Relaxed surfaces of Hf2Co (Fd-3m)

Miller indices refer to the conventional cell with roughly a = 11.9 Å. A slab's termination, or an adsorbate's site, needn't be the most stable one. Unless it was free, the lattice is the bulk crystal's, which may come from another functional.

A (111) slab (32 Co and 64 Hf atoms), relaxed in r2SCAN:
96
Lattice="8.459 0 0 0 14.6515 0 0 0 28.8136" pbc="T T F"
Hf 4.643 14.198 7.913
Hf 8.046 14.198 7.913
Hf 2.115 4.385 8.045
Hf 4.497 7.582 8.238
Hf 8.192 7.582 8.238
Hf 6.344 10.776 8.249
Hf 2.115 1.319 8.724
Co 2.115 6.515 9.083
Co 6.344 13.282 9.218
Hf 6.344 1.793 9.3
Hf 4.781 4.725 9.582
Hf 7.908 4.725 9.582
Hf 2.115 9.094 9.613
Hf 0.534 11.787 9.55
Hf 3.696 11.787 9.55
Co 2.115 13.742 9.562
Co 0.284 2.404 9.678
Co 3.945 2.404 9.678
Co 6.344 7.148 9.815
Co 5.036 9.367 9.841
Co 7.653 9.367 9.841
Hf 4.413 14.557 10.854
Hf 8.275 14.557 10.854
Hf 2.115 3.958 11
Hf 0.384 7.133 11.111
Hf 3.846 7.133 11.111
Hf 6.344 11.51 11.13
Co 2.115 1.249 11.651
Co 6.344 8.633 11.93
Hf 4.761 2.725 12.113
Hf 7.928 2.725 12.113
Hf 2.115 12.843 12.117
Hf 6.344 5.59 12.201
Hf 0.441 10.072 12.177
Hf 3.788 10.072 12.177
Co 6.344 0.55 12.621
Co 0.346 5.056 12.582
Co 3.884 5.056 12.582
Co 2.115 8.201 12.57
Co 4.646 12.606 12.65
Co 8.043 12.606 12.65
Hf 0.503 0.294 13.882
Hf 3.726 0.294 13.882
Hf 2.115 3.062 14.005
Hf 4.783 7.652 13.996
Hf 7.905 7.652 13.996
Hf 6.344 10.359 13.954
Hf 2.115 6.123 14.152
Hf 6.344 13.413 14.661
Hf 6.344 1.822 14.808
Hf 0.554 11.883 14.817
Hf 3.676 11.883 14.817
Hf 4.733 4.59 14.931
Hf 7.956 4.59 14.931
Hf 2.115 9.176 14.859
Co 2.115 4.334 16.192
Co 0.416 6.929 16.164
Co 3.813 6.929 16.164
Co 6.344 11.335 16.244
Co 4.575 14.479 16.231
Co 8.113 14.479 16.231
Hf 4.671 9.463 16.636
Hf 8.018 9.463 16.636
Hf 2.115 13.946 16.612
Hf 0.531 2.159 16.7
Hf 3.698 2.159 16.7
Hf 6.344 6.693 16.696
Co 2.115 10.902 16.884
Co 6.344 3.635 17.162
Hf 2.115 8.025 17.684
Hf 4.613 12.402 17.703
Hf 8.075 12.402 17.703
Hf 6.344 0.926 17.813
Hf 0.184 4.978 17.959
Hf 4.046 4.978 17.959
Co 0.806 10.168 18.973
Co 3.423 10.168 18.973
Co 2.115 12.388 18.998
Co 4.514 2.479 19.135
Co 8.175 2.479 19.135
Hf 0.551 0.159 19.231
Hf 3.678 0.159 19.231
Hf 6.344 10.441 19.2
Co 6.344 5.794 19.252
Hf 4.764 7.749 19.263
Hf 7.925 7.749 19.263
Hf 2.115 3.091 19.514
Co 2.115 6.253 19.596
Co 6.344 13.021 19.731
Hf 6.344 3.565 20.09
Hf 2.115 8.759 20.565
Hf 0.267 11.953 20.575
Hf 3.962 11.953 20.575
Hf 6.344 0.498 20.769
Hf 0.413 5.337 20.901
Hf 3.816 5.337 20.901

A (111) slab (16 Co and 32 Hf atoms), relaxed in r2SCAN with the first 20 atoms held:
48
Lattice="8.459 0 0 -4.2295 7.3257 0 0 0 27.6599" pbc="T T F"
Hf 2.115 1.829 11.387
Hf 0.526 4.58 11.387
Hf 3.703 4.58 11.387
Co -2.115 4.203 12.871
Co -3.762 7.056 12.871
Co -0.468 7.056 12.871
Hf -0.526 2.138 13.114
Hf 4.756 2.138 13.114
Hf 2.115 6.712 13.114
Co 2.115 3.663 13.253
Hf 2.115 1.221 14.407
Hf 0 4.884 14.407
Hf 4.23 4.884 14.407
Co -2.115 6.105 15.56
Hf 4.756 0.304 15.7
Hf 7.933 0.304 15.7
Hf 6.344 3.055 15.7
Co 0.468 2.712 15.942
Co 3.762 2.712 15.942
Co 2.115 5.565 15.942
Hf -2.115 3.837 7.634
Hf -4.078 7.239 7.634
Hf -0.151 7.239 7.634
Co 6.344 1.221 8.481
Hf 0.531 2.749 8.786
Hf 3.698 2.749 8.786
Hf 2.115 5.491 8.786
Co 2.115 0.672 9.049
Co -0.475 5.158 9.049
Co 4.705 5.158 9.049
Hf 4.743 0.296 10.516
Hf 7.946 0.296 10.516
Hf 6.344 3.07 10.516
Hf -2.115 6.105 11.035
Hf 2.115 0.592 17.446
Hf -0.545 5.198 17.446
Hf 4.774 5.198 17.446
Hf 2.115 3.663 17.636
Hf -0.485 2.162 18.385
Hf 4.715 2.162 18.385
Hf 2.115 6.665 18.385
Co 2.115 1.862 19.539
Co 0.555 4.563 19.539
Co 3.675 4.563 19.539
Co 6.344 1.221 20.038
Hf -2.115 4.285 19.995
Hf -3.691 7.015 19.995
Hf -0.538 7.015 19.995

A (110) slab (24 Co and 48 Hf atoms), relaxed in r2SCAN with the first 24 atoms held:
72
Lattice="8.459 0 0 0 11.9629 0 0 0 26.1" pbc="T T F"
Hf 4.756 4.486 11.73
Hf 7.933 4.486 11.73
Hf 0.526 7.477 11.73
Hf 3.703 7.477 11.73
Co 2.115 0.331 11.788
Co 6.344 11.632 11.788
Hf 2.115 2.991 12.256
Hf 6.344 8.972 12.256
Co 2.115 5.651 12.724
Co 6.344 6.312 12.724
Hf 4.756 1.495 12.782
Hf 7.933 1.495 12.782
Hf 0.526 10.468 12.782
Hf 3.703 10.468 12.782
Hf 2.115 0.751 14.371
Co 0.468 3.322 14.371
Co 3.762 3.322 14.371
Hf 6.344 3.742 14.371
Hf 0 5.981 14.371
Hf 4.23 5.981 14.371
Hf 2.115 8.221 14.371
Co 4.697 8.641 14.371
Co 7.991 8.641 14.371
Hf 6.344 11.212 14.371
Hf 4.736 1.519 7.514
Hf 7.952 1.519 7.514
Hf 0.507 10.444 7.514
Hf 3.723 10.444 7.514
Co 2.115 5.334 7.761
Co 6.344 6.628 7.761
Co 2.115 0.035 8.334
Co 6.344 11.928 8.334
Hf 2.115 2.682 8.516
Hf 4.706 4.5 8.523
Hf 7.983 4.5 8.523
Hf 0.476 7.462 8.523
Hf 3.753 7.462 8.523
Hf 6.344 9.281 8.516
Hf 0 0 10.076
Hf 4.23 0 10.076
Hf 6.344 2.247 10.085
Hf 2.115 5.281 10.135
Hf 6.344 6.682 10.135
Hf 2.115 9.716 10.085
Co 0.368 2.678 10.237
Co 3.862 2.678 10.237
Co 4.597 9.285 10.237
Co 8.091 9.285 10.237
Hf 4.744 1.494 16.022
Hf 7.945 1.494 16.022
Hf 0.514 10.468 16.022
Hf 3.715 10.468 16.022
Co 2.115 5.661 16.142
Co 6.344 6.302 16.142
Hf 2.115 3.073 16.309
Hf 6.344 8.89 16.309
Hf 4.758 4.499 17.04
Hf 7.931 4.499 17.04
Hf 0.528 7.464 17.04
Hf 3.701 7.464 17.04
Co 2.115 0.39 17.1
Co 6.344 11.573 17.1
Co 0.489 2.494 18.213
Co 3.741 2.494 18.213
Co 4.718 9.469 18.213
Co 7.97 9.469 18.213
Hf 2.115 5.104 18.489
Hf 6.344 6.859 18.489
Hf 0 0 18.61
Hf 4.23 0 18.61
Hf 6.344 2.379 18.576
Hf 2.115 9.584 18.576

A (100) slab (32 Co and 64 Hf atoms), relaxed in r2SCAN:
96
Lattice="8.459 0 0 0 16.9181 0 0 0 26.9629" pbc="T T F"
Hf 1.799 2.115 7.616
Hf 6.66 2.115 7.616
Hf 0 6.302 8.135
Hf 0 14.846 8.135
Co 0 0.686 8.439
Co 0 3.544 8.439
Co 0 8.933 8.423
Co 0 12.215 8.423
Hf 2.519 4.779 9.01
Hf 5.94 4.779 9.01
Hf 2.443 8.066 8.955
Hf 6.016 8.066 8.955
Hf 2.443 13.082 8.955
Hf 6.016 13.082 8.955
Hf 2.519 16.369 9.01
Hf 5.94 16.369 9.01
Hf 4.23 2.115 9.693
Hf 4.23 10.574 9.765
Co 1.401 2.115 10.113
Co 7.058 2.115 10.113
Co 1.521 10.574 10.106
Co 6.938 10.574 10.106
Co 1.825 6.402 10.735
Co 6.634 6.402 10.735
Hf 0 8.2 10.687
Hf 0 12.947 10.687
Co 1.825 14.746 10.735
Co 6.634 14.746 10.735
Hf 0 4.58 10.777
Hf 0 16.567 10.777
Hf 4.23 6.38 11.18
Hf 4.23 14.768 11.18
Hf 2.665 0.542 11.972
Hf 5.794 0.542 11.972
Hf 2.665 3.688 11.972
Hf 5.794 3.688 11.972
Hf 2.664 9.011 11.962
Hf 5.795 9.011 11.962
Hf 2.664 12.137 11.962
Hf 5.795 12.137 11.962
Hf 0 2.115 12.621
Hf 0 10.574 12.672
Co 0 4.711 13.333
Co 0 7.991 13.259
Co 0 13.156 13.259
Co 0 16.437 13.333
Hf 2.115 6.345 13.481
Hf 6.344 6.345 13.481
Hf 2.115 14.803 13.481
Hf 6.344 14.803 13.481
Co 4.23 4.711 13.629
Co 4.23 16.437 13.629
Co 4.23 7.991 13.704
Co 4.23 13.156 13.704
Hf 4.23 2.115 14.342
Hf 4.23 10.574 14.291
Hf 1.564 0.542 14.991
Hf 6.895 0.542 14.991
Hf 1.564 3.688 14.991
Hf 6.895 3.688 14.991
Hf 1.565 9.011 15.001
Hf 6.894 9.011 15.001
Hf 1.565 12.137 15.001
Hf 6.894 12.137 15.001
Hf 0 6.38 15.783
Hf 0 14.768 15.783
Hf 4.23 4.58 16.186
Co 2.404 6.402 16.228
Co 6.055 6.402 16.228
Co 2.404 14.746 16.228
Co 6.055 14.746 16.228
Hf 4.23 16.567 16.186
Hf 4.23 8.2 16.276
Hf 4.23 12.947 16.276
Co 2.828 2.115 16.85
Co 5.631 2.115 16.85
Co 2.708 10.574 16.857
Co 5.751 10.574 16.857
Hf 0 10.574 17.198
Hf 0 2.115 17.27
Hf 1.711 4.779 17.953
Hf 6.748 4.779 17.953
Hf 1.786 8.066 18.008
Hf 6.673 8.066 18.008
Hf 1.786 13.082 18.008
Hf 6.673 13.082 18.008
Hf 1.711 16.369 17.953
Hf 6.748 16.369 17.953
Co 4.23 0.686 18.524
Co 4.23 3.544 18.524
Co 4.23 8.933 18.54
Co 4.23 12.215 18.54
Hf 4.23 6.302 18.827
Hf 4.23 14.846 18.827
Hf 2.431 2.115 19.347
Hf 6.028 2.115 19.347

A (331) slab (32 Co and 64 Hf atoms), relaxed in r2SCAN with the first 41 atoms held:
96
Lattice="8.459 0 0 4.2295 18.436 0 0 0 25.8231" pbc="T T F"
Co 3.762 4.53 11.006
Co 8.927 4.53 11.006
Hf 6.344 4.12 11.103
Hf 4.756 15.646 11.1
Hf 7.933 15.646 11.1
Hf 3.703 9.582 11.448
Hf 8.985 9.582 11.448
Hf 4.23 1.941 11.617
Hf 8.459 1.941 11.617
Hf 6.344 11.159 11.617
Hf 3.703 12.735 11.786
Hf 8.985 12.735 11.786
Hf 4.756 6.672 12.134
Hf 7.933 6.672 12.134
Hf 6.344 18.197 12.131
Co 8.927 17.788 12.227
Co 12.221 17.788 12.227
Co 6.344 8.677 12.682
Co 2.115 8.033 12.834
Hf 10.574 15.286 12.817
Hf 2.115 5.337 12.989
Co 2.115 2.64 13.144
Hf 6.344 13.824 13.161
Co 6.344 1.996 13.296
Hf 4.756 4.002 13.844
Hf 7.933 4.002 13.844
Hf 10.574 10.913 13.847
Co 4.697 11.322 13.751
Co 7.991 11.322 13.751
Hf 4.756 16.375 14.192
Hf 7.933 16.375 14.192
Hf 4.23 8.733 14.361
Hf 8.459 8.733 14.361
Hf 10.574 17.951 14.361
Hf 0.526 1.091 14.53
Hf 3.703 1.091 14.53
Hf 6.344 6.553 14.875
Hf 3.703 13.464 14.878
Hf 8.985 13.464 14.878
Co 3.762 6.144 14.971
Co 8.927 6.144 14.971
Co 6.344 8.076 7.75
Hf 10.574 18.274 7.815
Hf 6.344 10.589 7.905
Co 2.115 6.762 8.053
Hf 6.344 15.92 8.317
Hf 3.755 8.869 8.36
Hf 8.934 8.869 8.36
Hf 4.748 2.752 8.716
Hf 7.94 2.752 8.716
Co 3.708 16.142 8.715
Co 8.98 16.142 8.715
Hf 4.347 13.568 8.911
Hf 8.341 13.568 8.911
Hf 4.703 5.941 9.037
Hf 7.985 5.941 9.037
Hf 2.115 4.236 9.198
Hf 10.574 11.398 9.379
Hf 4.791 18.318 9.384
Hf 7.898 18.318 9.384
Co 4.603 11.066 9.569
Co 8.085 11.066 9.569
Co 6.344 1.33 9.82
Co 2.115 1.809 10.019
Hf 6.344 8.454 10.084
Co 10.574 14.328 10.255
Hf 2.115 7.067 10.409
Co 6.344 13.612 10.538
Hf 10.574 17.156 10.464
Co 10.574 15.51 15.447
Hf 6.344 11.94 15.502
Hf 2.115 3.591 15.558
Co 6.344 14.83 15.741
Hf 6.344 2.114 15.933
Co 2.115 8.823 15.99
Co 6.344 9.354 16.242
Co 8.915 18.09 16.35
Co 12.233 18.09 16.35
Hf 6.344 17.722 16.536
Hf 3.669 10.787 16.587
Hf 9.02 10.787 16.587
Hf 2.115 6.379 16.782
Hf 4.755 4.676 16.964
Hf 7.933 4.676 16.964
Hf 4.098 15.545 17.073
Hf 8.59 15.545 17.073
Hf 4.723 7.881 17.232
Hf 7.966 7.881 17.232
Co 4.753 12.989 17.249
Co 7.936 12.989 17.249
Hf 0.517 1.778 17.599
Hf 3.713 1.778 17.599
Hf 10.574 13.17 17.643
Co 2.115 3.809 17.928
Co 6.344 3.004 18.108
Hf 6.344 10.974 18.186

A (311) slab (24 Co and 48 Hf atoms), relaxed in r2SCAN with the first 30 atoms held:
72
Lattice="8.459 0 0 -4.2295 14.0277 0 0 0 25.6983" pbc="T T F"
Co -2.115 7.725 10.984
Hf 2.115 10.522 11.107
Hf -0.526 12.276 11.111
Hf 4.756 12.276 11.111
Co 4.697 1.134 11.184
Co 7.991 1.134 11.184
Hf 2.115 0.955 11.564
Hf 6.344 3.188 11.786
Hf 2.115 5.421 12.009
Co -0.468 5.242 12.389
Co 4.697 5.242 12.389
Hf 0.526 8.127 12.462
Hf 3.703 8.127 12.462
Hf -2.115 9.882 12.466
Co 2.115 12.679 12.588
Co -2.115 12.397 13.187
Hf 0.526 3.026 13.363
Hf 3.703 3.026 13.363
Hf 0 0 13.59
Hf 4.23 0 13.59
Hf -2.115 7.014 13.59
Hf 0.526 11.001 13.816
Hf 3.703 11.001 13.816
Co 6.344 1.631 13.993
Co 2.115 1.349 14.591
Hf 6.344 4.146 14.714
Hf 0.526 5.9 14.718
Hf 3.703 5.9 14.718
Co -0.468 8.786 14.791
Co 4.697 8.786 14.791
Hf -0.167 5.014 7.544
Hf 4.397 5.014 7.544
Hf 2.115 2.843 7.71
Hf -2.115 7.505 7.913
Co 0.661 7.338 8.147
Co 3.569 7.338 8.147
Hf 2.115 9.472 8.131
Hf -2.115 11.624 8.452
Hf 6.344 2.32 8.732
Co 2.115 5.109 8.822
Hf 0.529 0.385 8.902
Hf 3.701 0.385 8.902
Co 0.542 11.64 8.99
Co 3.687 11.64 8.99
Co 6.344 4.635 9.153
Hf -0.505 9.344 9.714
Hf 4.734 9.344 9.714
Hf -0.268 6.282 10.149
Hf 4.497 6.282 10.149
Hf 0.484 3.279 10.169
Hf 3.746 3.279 10.169
Hf 2.115 13.515 10.173
Co 2.115 7.887 10.271
Hf 2.115 8.599 15.25
Hf -2.115 11.135 15.331
Hf 2.115 12.991 15.688
Co -0.284 12.839 15.872
Co 4.513 12.839 15.872
Hf 4.777 1.656 16.04
Hf 7.912 1.656 16.04
Hf 2.115 3.396 16.034
Co 6.344 6.128 16.311
Co 2.115 5.981 16.726
Co -2.115 9.195 16.738
Hf 2.115 0.243 16.787
Hf 0.382 10.626 17.019
Hf 3.847 10.626 17.019
Hf -0.225 7.655 17.139
Hf 4.455 7.655 17.139
Hf -0.416 4.598 17.299
Hf 4.645 4.598 17.299
Co 2.115 8.846 17.675
